Relaxed crystal structures

PbIn2Se4 (Pnma), relaxed in r2SCAN+rVV10:
{"group": "Pnma", "cell": {"a": 12.118, "b": 4.028, "c": 14.52}, "sites": [["Pb", "4c", 0.7757, 0.25, 0.6678], ["In", "4c", 0.419, 0.25, 0.1007], ["In", "4c", 0.4399, 0.25, 0.6051], ["Se", "4c", 0.2055, 0.25, 0.1631], ["Se", "4c", 0.1258, 0.25, 0.4704], ["Se", "4c", 0.5233, 0.25, 0.7843], ["Se", "4c", 0.4064, 0.25, 0.4235]]}
